Relaxed crystal structures

Ca7BeGe16O40 (Cm), relaxed in r2SCANh:
{"group": "Cm", "cell": {"a": 14.649, "b": 11.403, "c": 10.962, "beta": 131.56}, "sites": [["Ca", "2a", 0, 0, 0], ["Ca", "2a", 0.0193, 0, 0.3312], ["Ca", "2a", 0.1535, 0, 0.8305], ["Ca", "2a", 0.3678, 0, 0.5146], ["Ca", "2a", 0.4888, 0, 0.9982], ["Ca", "2a", 0.518, 0, 0.3297], ["Ca", "2a", 0.8508, 0, 0.4959], ["Be", "2a", 0.7684, 0, 0.9207], ["Ge", "4b", 0.019, 0.2481, 0.8086], ["Ge", "4b", 0.1317, 0.2494, 0.3106], ["Ge", "4b", 0.247, 0.3745, 0.1545], ["Ge", "4b", 0.2479, 0.3787, 0.6607], ["Ge", "4b", 0.2525, 0.1244, 0.6652], ["Ge", "4b", 0.2567, 0.1227, 0.1685], ["Ge", "4b", 0.3764, 0.2515, 0.0213], ["Ge", "4b", 0.4829, 0.2529, 0.5178], ["O", "2a", 0.1474, 0, 0.6108], ["O", "2a", 0.2088, 0, 0.2276], ["O", "2a", 0.3056, 0, 0.1101], ["O", "2a", 0.3573, 0, 0.7212], ["O", "2a", 0.644, 0, 0.6059], ["O", "2a", 0.7046, 0, 0.2146], ["O", "2a", 0.7923, 0, 0.0827], ["O", "2a", 0.8568, 0, 0.7212], ["O", "4b", 0.0011, 0.1405, 0.6622], ["O", "4b", 0.0032, 0.1443, 0.1593], ["O", "4b", 0.0033, 0.3519, 0.1666], ["O", "4b", 0.0891, 0.3622, 0.9615], ["O", "4b", 0.1004, 0.1285, 0.9588], ["O", "4b", 0.1387, 0.2507, 0.5957], ["O", "4b", 0.2009, 0.1306, 0.4577], ["O", "4b", 0.2025, 0.3697, 0.4567], ["O", "4b", 0.215, 0.2486, 0.2423], ["O", "4b", 0.2934, 0.2508, 0.0893], ["O", "4b", 0.2976, 0.3808, 0.8764], ["O", "4b", 0.3031, 0.1345, 0.8731], ["O", "4b", 0.366, 0.2558, 0.7432], ["O", "4b", 0.4072, 0.3713, 0.3633], ["O", "4b", 0.413, 0.1321, 0.3711], ["O", "4b", 0.4956, 0.1532, 0.66]]}

Ca7ZnGe16O40 (Cm), relaxed in r2SCANh:
{"group": "Cm", "cell": {"a": 14.613, "b": 11.388, "c": 10.975, "beta": 131.67}, "sites": [["Ca", "2a", 0, 0, 0], ["Ca", "2a", 0.0326, 0, 0.3331], ["Ca", "2a", 0.1633, 0, 0.8286], ["Ca", "2a", 0.3665, 0, 0.5025], ["Ca", "2a", 0.5297, 0, 0.3192], ["Ca", "2a", 0.668, 0, 0.8311], ["Ca", "2a", 0.8637, 0, 0.4975], ["Zn", "2a", 0.5221, 0, 0.0041], ["Ge", "4b", 0.0329, 0.2505, 0.811], ["Ge", "4b", 0.1444, 0.2498, 0.3096], ["Ge", "4b", 0.2638, 0.3767, 0.6635], ["Ge", "4b", 0.2663, 0.123, 0.1655], ["Ge", "4b", 0.2673, 0.3761, 0.1654], ["Ge", "4b", 0.2677, 0.1231, 0.6706], ["Ge", "4b", 0.3874, 0.2467, 0.0161], ["Ge", "4b", 0.4976, 0.2493, 0.5191], ["O", "2a", 0.1607, 0, 0.6083], ["O", "2a", 0.2155, 0, 0.2217], ["O", "2a", 0.3151, 0, 0.1081], ["O", "2a", 0.3812, 0, 0.7451], ["O", "2a", 0.6578, 0, 0.6061], ["O", "2a", 0.7125, 0, 0.2167], ["O", "2a", 0.8171, 0, 0.1099], ["O", "2a", 0.8701, 0, 0.718], ["O", "4b", 0.012, 0.1471, 0.6625], ["O", "4b", 0.0156, 0.1495, 0.1705], ["O", "4b", 0.0172, 0.3546, 0.6672], ["O", "4b", 0.0168, 0.3579, 0.1463], ["O", "4b", 0.1084, 0.1312, 0.9587], ["O", "4b", 0.1089, 0.3711, 0.9597], ["O", "4b", 0.1497, 0.251, 0.5889], ["O", "4b", 0.2114, 0.37, 0.4533], ["O", "4b", 0.2205, 0.1302, 0.4633], ["O", "4b", 0.2266, 0.2491, 0.2399], ["O", "4b", 0.3013, 0.1343, 0.864], ["O", "4b", 0.3086, 0.2495, 0.093], ["O", "4b", 0.3188, 0.3708, 0.874], ["O", "4b", 0.3802, 0.2499, 0.7404], ["O", "4b", 0.4225, 0.3704, 0.3725], ["O", "4b", 0.4237, 0.1296, 0.3719]]}

Ca7SnGe16O40 (Cm), relaxed in r2SCANh:
{"group": "Cm", "cell": {"a": 14.665, "b": 11.452, "c": 11.035, "beta": 131.48}, "sites": [["Ca", "2a", 0, 0, 0], ["Ca", "2a", 0.0323, 0, 0.334], ["Ca", "2a", 0.1656, 0, 0.83], ["Ca", "2a", 0.3641, 0, 0.501], ["Ca", "2a", 0.5034, 0, 0.0025], ["Ca", "2a", 0.6683, 0, 0.8323], ["Ca", "2a", 0.8656, 0, 0.4988], ["Sn", "2a", 0.5241, 0, 0.3305], ["Ge", "4b", 0.0348, 0.2511, 0.8115], ["Ge", "4b", 0.1448, 0.2468, 0.3115], ["Ge", "4b", 0.2625, 0.1241, 0.1632], ["Ge", "4b", 0.2666, 0.123, 0.6676], ["Ge", "4b", 0.2684, 0.3757, 0.665], ["Ge", "4b", 0.2678, 0.3766, 0.1659], ["Ge", "4b", 0.3896, 0.2518, 0.0194], ["Ge", "4b", 0.4989, 0.2498, 0.5213], ["O", "2a", 0.1607, 0, 0.6117], ["O", "2a", 0.2143, 0, 0.2205], ["O", "2a", 0.3121, 0, 0.1073], ["O", "2a", 0.3725, 0, 0.7237], ["O", "2a", 0.6639, 0, 0.614], ["O", "2a", 0.7175, 0, 0.2209], ["O", "2a", 0.8185, 0, 0.1112], ["O", "2a", 0.8727, 0, 0.7197], ["O", "4b", 0.0164, 0.143, 0.169], ["O", "4b", 0.0164, 0.3545, 0.6654], ["O", "4b", 0.0173, 0.1473, 0.6667], ["O", "4b", 0.019, 0.3478, 0.1578], ["O", "4b", 0.1084, 0.1311, 0.9576], ["O", "4b", 0.1125, 0.3697, 0.9588], ["O", "4b", 0.1517, 0.2512, 0.5922], ["O", "4b", 0.2164, 0.1287, 0.4607], ["O", "4b", 0.2244, 0.2487, 0.2369], ["O", "4b", 0.2236, 0.3635, 0.4622], ["O", "4b", 0.3102, 0.2492, 0.0949], ["O", "4b", 0.3145, 0.1314, 0.8722], ["O", "4b", 0.3186, 0.37, 0.8725], ["O", "4b", 0.3824, 0.2484, 0.7411], ["O", "4b", 0.4202, 0.1297, 0.3725], ["O", "4b", 0.4229, 0.3684, 0.3735]]}

Ca7CdGe16O40 (Cm), relaxed in r2SCANh:
{"group": "Cm", "cell": {"a": 14.6, "b": 11.407, "c": 11.016, "beta": 131.49}, "sites": [["Ca", "2a", 0, 0, 0], ["Ca", "2a", 0.0311, 0, 0.3325], ["Ca", "2a", 0.1657, 0, 0.8316], ["Ca", "2a", 0.3651, 0, 0.5004], ["Ca", "2a", 0.5304, 0, 0.3288], ["Ca", "2a", 0.6662, 0, 0.8319], ["Ca", "2a", 0.8647, 0, 0.4998], ["Cd", "2a", 0.5024, 0, 0.0012], ["Ge", "4b", 0.0335, 0.2499, 0.8114], ["Ge", "4b", 0.1432, 0.2497, 0.3114], ["Ge", "4b", 0.2649, 0.3767, 0.6654], ["Ge", "4b", 0.2655, 0.1233, 0.1659], ["Ge", "4b", 0.2659, 0.1234, 0.6671], ["Ge", "4b", 0.2656, 0.3766, 0.1657], ["Ge", "4b", 0.3878, 0.2495, 0.0194], ["Ge", "4b", 0.497, 0.2498, 0.52], ["O", "2a", 0.1598, 0, 0.6104], ["O", "2a", 0.2147, 0, 0.2214], ["O", "2a", 0.3159, 0, 0.1103], ["O", "2a", 0.3735, 0, 0.7258], ["O", "2a", 0.6589, 0, 0.6096], ["O", "2a", 0.7147, 0, 0.221], ["O", "2a", 0.8165, 0, 0.1108], ["O", "2a", 0.871, 0, 0.7204], ["O", "4b", 0.0149, 0.1463, 0.6654], ["O", "4b", 0.0155, 0.1468, 0.1672], ["O", "4b", 0.0154, 0.3544, 0.1622], ["O", "4b", 0.0152, 0.3539, 0.6658], ["O", "4b", 0.1089, 0.1305, 0.9588], ["O", "4b", 0.1098, 0.3695, 0.9587], ["O", "4b", 0.1509, 0.2502, 0.5933], ["O", "4b", 0.2138, 0.3694, 0.4576], ["O", "4b", 0.2159, 0.1303, 0.46], ["O", "4b", 0.2234, 0.2498, 0.2379], ["O", "4b", 0.3083, 0.2498, 0.0943], ["O", "4b", 0.3128, 0.1313, 0.8712], ["O", "4b", 0.3167, 0.3699, 0.8734], ["O", "4b", 0.3797, 0.2501, 0.7384], ["O", "4b", 0.4221, 0.1303, 0.3728], ["O", "4b", 0.4217, 0.3696, 0.3731]]}

BaCa7Ge16O40 (Cm), relaxed in r2SCANh:
{"group": "Cm", "cell": {"a": 14.744, "b": 11.466, "c": 11.071, "beta": 131.47}, "sites": [["Ba", "2a", 0, 0, 0], ["Ca", "2a", 0.0266, 0, 0.33], ["Ca", "2a", 0.1668, 0, 0.8227], ["Ca", "2a", 0.3676, 0, 0.4958], ["Ca", "2a", 0.5001, 0, 0.9898], ["Ca", "2a", 0.5312, 0, 0.3233], ["Ca", "2a", 0.6643, 0, 0.8253], ["Ca", "2a", 0.861, 0, 0.4906], ["Ge", "4b", 0.0338, 0.2492, 0.8029], ["Ge", "4b", 0.1419, 0.2511, 0.305], ["Ge", "4b", 0.2603, 0.3754, 0.6564], ["Ge", "4b", 0.263, 0.3763, 0.1578], ["Ge", "4b", 0.2666, 0.1232, 0.6581], ["Ge", "4b", 0.271, 0.1237, 0.1609], ["Ge", "4b", 0.3863, 0.2446, 0.0142], ["Ge", "4b", 0.4966, 0.2516, 0.5126], ["O", "2a", 0.1616, 0, 0.6032], ["O", "2a", 0.2279, 0, 0.2229], ["O", "2a", 0.3202, 0, 0.1044], ["O", "2a", 0.3716, 0, 0.7133], ["O", "2a", 0.6569, 0, 0.6048], ["O", "2a", 0.7128, 0, 0.2121], ["O", "2a", 0.814, 0, 0.1034], ["O", "2a", 0.8603, 0, 0.7007], ["O", "4b", 0.0108, 0.154, 0.1742], ["O", "4b", 0.0122, 0.1452, 0.6553], ["O", "4b", 0.0156, 0.3523, 0.6586], ["O", "4b", 0.0158, 0.3567, 0.1526], ["O", "4b", 0.1093, 0.3686, 0.9506], ["O", "4b", 0.1183, 0.1318, 0.9495], ["O", "4b", 0.1494, 0.2474, 0.5843], ["O", "4b", 0.2094, 0.3695, 0.4493], ["O", "4b", 0.2186, 0.1316, 0.4537], ["O", "4b", 0.2198, 0.2478, 0.2277], ["O", "4b", 0.3085, 0.3624, 0.8632], ["O", "4b", 0.31, 0.2496, 0.0914], ["O", "4b", 0.315, 0.1285, 0.8635], ["O", "4b", 0.3808, 0.2523, 0.7332], ["O", "4b", 0.4171, 0.3702, 0.3651], ["O", "4b", 0.4248, 0.1325, 0.3673]]}

SrCa7Ge16O40 (Cm), relaxed in r2SCANh:
{"group": "Cm", "cell": {"a": 14.651, "b": 11.433, "c": 11.047, "beta": 131.42}, "sites": [["Sr", "2a", 0, 0, 0], ["Ca", "2a", 0.0303, 0, 0.3328], ["Ca", "2a", 0.1672, 0, 0.8292], ["Ca", "2a", 0.3667, 0, 0.4989], ["Ca", "2a", 0.5009, 0, 0.9966], ["Ca", "2a", 0.5317, 0, 0.3292], ["Ca", "2a", 0.6662, 0, 0.8303], ["Ca", "2a", 0.8639, 0, 0.4966], ["Ge", "4b", 0.0346, 0.2498, 0.8088], ["Ge", "4b", 0.1431, 0.2505, 0.3097], ["Ge", "4b", 0.2638, 0.3761, 0.6625], ["Ge", "4b", 0.2654, 0.3765, 0.1635], ["Ge", "4b", 0.2668, 0.1233, 0.6637], ["Ge", "4b", 0.2686, 0.1235, 0.1649], ["Ge", "4b", 0.3882, 0.2476, 0.0187], ["Ge", "4b", 0.4976, 0.2507, 0.5181], ["O", "2a", 0.1613, 0, 0.6088], ["O", "2a", 0.221, 0, 0.2229], ["O", "2a", 0.3187, 0, 0.1092], ["O", "2a", 0.3724, 0, 0.7189], ["O", "2a", 0.659, 0, 0.6092], ["O", "2a", 0.7147, 0, 0.2182], ["O", "2a", 0.8163, 0, 0.1088], ["O", "2a", 0.8669, 0, 0.7121], ["O", "4b", 0.0143, 0.1494, 0.1705], ["O", "4b", 0.0148, 0.1458, 0.6623], ["O", "4b", 0.0164, 0.3533, 0.6638], ["O", "4b", 0.0164, 0.3553, 0.1611], ["O", "4b", 0.1102, 0.3692, 0.9562], ["O", "4b", 0.1139, 0.1313, 0.9559], ["O", "4b", 0.1513, 0.2489, 0.5912], ["O", "4b", 0.2129, 0.3694, 0.4554], ["O", "4b", 0.217, 0.1309, 0.4576], ["O", "4b", 0.2224, 0.2491, 0.2344], ["O", "4b", 0.3099, 0.2498, 0.0944], ["O", "4b", 0.3141, 0.3665, 0.87], ["O", "4b", 0.3165, 0.1297, 0.87], ["O", "4b", 0.3809, 0.2509, 0.7365], ["O", "4b", 0.4207, 0.3698, 0.3708], ["O", "4b", 0.4238, 0.1313, 0.3717]]}

Ca7MgGe16O40 (Cm), relaxed in r2SCANh:
{"group": "Cm", "cell": {"a": 14.6, "b": 11.38, "c": 10.981, "beta": 131.62}, "sites": [["Ca", "2a", 0, 0, 0], ["Ca", "2a", 0.0323, 0, 0.3328], ["Ca", "2a", 0.1642, 0, 0.829], ["Ca", "2a", 0.3665, 0, 0.5025], ["Ca", "2a", 0.5302, 0, 0.3219], ["Ca", "2a", 0.6681, 0, 0.8314], ["Ca", "2a", 0.8637, 0, 0.4976], ["Mg", "2a", 0.5218, 0, 0.0047], ["Ge", "4b", 0.0333, 0.2508, 0.8114], ["Ge", "4b", 0.1439, 0.2503, 0.3095], ["Ge", "4b", 0.2642, 0.3766, 0.664], ["Ge", "4b", 0.2663, 0.1231, 0.1657], ["Ge", "4b", 0.2667, 0.3762, 0.1654], ["Ge", "4b", 0.2677, 0.1228, 0.6693], ["Ge", "4b", 0.3879, 0.2467, 0.0168], ["Ge", "4b", 0.4978, 0.2496, 0.5196], ["O", "2a", 0.1604, 0, 0.6082], ["O", "2a", 0.2154, 0, 0.2217], ["O", "2a", 0.3155, 0, 0.1087], ["O", "2a", 0.3798, 0, 0.7402], ["O", "2a", 0.6582, 0, 0.6071], ["O", "2a", 0.7119, 0, 0.2165], ["O", "2a", 0.8167, 0, 0.1097], ["O", "2a", 0.8705, 0, 0.7186], ["O", "4b", 0.0127, 0.1469, 0.6632], ["O", "4b", 0.0155, 0.1492, 0.1697], ["O", "4b", 0.0174, 0.3581, 0.1488], ["O", "4b", 0.0178, 0.3545, 0.6679], ["O", "4b", 0.1074, 0.3716, 0.9601], ["O", "4b", 0.1086, 0.1312, 0.9587], ["O", "4b", 0.1504, 0.2505, 0.5903], ["O", "4b", 0.2117, 0.3701, 0.4541], ["O", "4b", 0.2195, 0.1304, 0.4619], ["O", "4b", 0.2262, 0.2492, 0.2396], ["O", "4b", 0.3055, 0.1324, 0.8662], ["O", "4b", 0.308, 0.2496, 0.0923], ["O", "4b", 0.3186, 0.3702, 0.8739], ["O", "4b", 0.3801, 0.25, 0.7392], ["O", "4b", 0.4223, 0.3704, 0.3724], ["O", "4b", 0.4237, 0.1299, 0.3723]]}
